Relaxed crystal structures

CoSe2 (Pa-3), relaxed in r2SCAN+rVV10:
{"group": "Pa-3", "cell": {"a": 5.852}, "sites": [["Co", "4a", 0, 0, 0], ["Se", "8c", 0.3799, 0.3799, 0.3799]]}

CoSe2 (Pa-3), relaxed in vdW-DF-cx:
{"group": "Pa-3", "cell": {"a": 5.766}, "sites": [["Co", "4a", 0, 0, 0], ["Se", "8c", 0.3712, 0.3712, 0.3712]]}

CoSe2 (Pnnm), relaxed in r2SCAN+rVV10:
{"group": "Pnnm", "cell": {"a": 4.84, "b": 5.849, "c": 3.639}, "sites": [["Co", "2a", 0, 0, 0], ["Se", "4g", 0.2061, 0.3742, 0]]}

NiSe2 (R-3m), relaxed in r2SCAN+rVV10:
{"group": "R-3m", "cell": {"a": 3.533, "c": 16.644}, "sites": [["Ni", "3a", 0, 0, 0], ["Se", "6c", 0, 0, 0.4069]]}

NiSe2 (Pnma), relaxed in r2SCAN+rVV10:
{"group": "Pnma", "cell": {"a": 20.2, "b": 3.577, "c": 6.062}, "sites": [["Ni", "4c", 0.0717, 0.25, 0.5932], ["Ni", "4c", 0.3075, 0.25, 0.5369], ["Se", "4c", 0.3616, 0.25, 0.9415], ["Se", "4c", 0.1183, 0.25, 0.9513], ["Se", "4c", 0.2615, 0.25, 0.1684], ["Se", "4c", 1, 0.25, 0.283]]}
